Relaxed structures from a DFT study of one Sr atom on free-standing monolayer 1H-MoS2 with two S vacancies, one in each face and as close as they can be

They can include metastable forms and reference structures, such as a clean host or a free molecule. Learned potentials proposed many of the starting structures, and made any amorphous part.

A slab (Mo27S52Sr), relaxed in r2SCAN+rVV10:
80
Lattice="14.2758 8.2421 0 -14.2758 8.2421 0 0 0 17" pbc="T T F"
S -1.541 2.729 6.318
S 1.537 2.727 6.319
S -1.568 13.747 6.321
S 1.568 13.745 6.319
S -4.733 2.734 6.382
S 4.73 2.733 6.382
S -6.352 5.492 6.385
S -3.176 5.485 6.377
S -0.001 5.527 6.358
S 3.173 5.483 6.378
S 6.35 5.492 6.385
S -11.262 8.246 6.362
S -7.994 8.248 6.386
S -4.783 8.241 6.386
S -1.6 8.246 6.374
S 1.598 8.246 6.374
S 4.781 8.24 6.386
S 7.99 8.248 6.385
S 11.258 8.247 6.362
S -6.361 10.984 6.383
S -3.174 10.989 6.37
S -0.001 10.975 6.358
S 3.172 10.988 6.37
S 6.358 10.984 6.383
S -4.744 13.738 6.366
S 4.742 13.737 6.365
Mo 0.003 14.727 7.801
Mo -1.321 0.962 7.857
Mo 1.315 0.958 7.859
Mo -3.146 3.643 7.926
Mo 3.143 3.642 7.926
Mo -6.331 3.656 7.938
Mo -0.002 3.684 7.903
Mo 6.328 3.656 7.939
Mo -7.96 6.41 7.931
Mo -4.763 6.405 7.938
Mo -1.591 6.414 7.927
Mo 1.588 6.414 7.927
Mo 4.76 6.404 7.938
Mo 7.958 6.41 7.932
Mo -9.607 9.157 7.93
Mo -6.381 9.154 7.939
Mo -3.184 9.164 7.933
Mo -0.001 9.156 7.926
Mo 3.182 9.163 7.933
Mo 6.378 9.153 7.939
Mo 9.604 9.158 7.929
Mo -4.756 11.909 7.928
Mo -1.569 11.911 7.908
Mo 1.567 11.91 7.907
Mo 4.754 11.908 7.927
Mo -3.111 14.643 7.896
Mo 3.11 14.64 7.895
S -11.334 8.249 9.44
S 11.33 8.251 9.44
S -1.497 13.813 9.434
S 1.497 13.811 9.435
S -4.724 2.733 9.483
S -1.502 2.682 9.479
S 1.497 2.68 9.479
S 4.721 2.733 9.483
S -6.357 5.494 9.488
S -3.166 5.477 9.485
S -0.001 5.505 9.478
S 3.163 5.476 9.485
S 6.355 5.494 9.488
S -8.001 8.244 9.482
S -4.779 8.244 9.488
S -1.594 8.245 9.484
S 1.591 8.245 9.484
S 4.776 8.243 9.488
S 7.998 8.244 9.482
S -6.353 10.99 9.488
S -3.16 11.007 9.478
S -0.001 10.991 9.47
S 3.158 11.006 9.478
S 6.35 10.989 9.488
S 4.714 13.749 9.469
S -4.715 13.75 9.469
Sr -0.005 16.334 10.682

A slab (Mo27S52Sr), relaxed in r2SCAN+rVV10:
80
Lattice="14.2758 8.2421 0 -14.2758 8.2421 0 0 0 17" pbc="T T F"
S -1.588 2.749 6.32
S -11.144 8.234 6.319
S 11.118 8.275 6.319
S 1.592 13.811 6.319
S 1.512 2.632 6.362
S -4.772 2.777 6.358
S 4.733 2.753 6.382
S -9.49 5.501 6.358
S -6.336 5.526 6.374
S -3.174 5.519 6.369
S -0.008 5.503 6.365
S 3.146 5.462 6.385
S 6.331 5.507 6.382
S 9.525 5.53 6.365
S 4.744 8.245 6.386
S -7.94 8.272 6.377
S -4.749 8.286 6.386
S -1.584 8.28 6.382
S 1.58 8.261 6.385
S 7.928 8.264 6.369
S -6.345 11.019 6.385
S 0.001 11.043 6.382
S 3.161 11.016 6.377
S 6.341 10.999 6.374
S -3.138 11.062 6.385
S -1.505 13.893 6.362
Mo -1.523 0.9 7.8
Mo -0.041 3.638 7.895
Mo 3.127 3.61 7.929
Mo -6.347 3.687 7.925
Mo -3.178 3.667 7.907
Mo 6.33 3.677 7.938
Mo -11.086 6.423 7.903
Mo -7.927 6.434 7.927
Mo -4.749 6.439 7.933
Mo -1.586 6.428 7.927
Mo 1.571 6.409 7.931
Mo 4.736 6.405 7.938
Mo 7.934 6.435 7.927
Mo 11.123 6.492 7.895
Mo -12.785 8.927 7.858
Mo -9.549 9.167 7.926
Mo -6.349 9.186 7.937
Mo -3.159 9.213 7.938
Mo 0 9.197 7.938
Mo 3.165 9.181 7.937
Mo 6.343 9.169 7.933
Mo 9.529 9.194 7.907
Mo 4.759 11.924 7.927
Mo -4.746 11.952 7.931
Mo -1.544 12.005 7.929
Mo 1.581 11.963 7.926
Mo 0.171 14.886 7.858
S 1.478 2.568 9.44
S -1.566 2.655 9.434
S 11.211 8.304 9.435
S -1.466 13.954 9.44
S 4.728 2.746 9.483
S -4.758 2.769 9.469
S -9.509 5.512 9.477
S -6.34 5.521 9.483
S -3.165 5.497 9.477
S -0.012 5.472 9.468
S 3.139 5.458 9.482
S 6.341 5.512 9.487
S 9.549 5.549 9.468
S -11.204 8.224 9.479
S 4.749 8.248 9.488
S -7.951 8.267 9.485
S -4.749 8.28 9.488
S -1.584 8.27 9.487
S 1.579 8.255 9.487
S 7.951 8.268 9.478
S -6.34 11.022 9.487
S 3.16 11.028 9.485
S 6.343 11.005 9.483
S -3.138 11.07 9.482
S 0.005 11.05 9.483
S 1.57 13.868 9.479
Sr -0.134 0.1 10.681
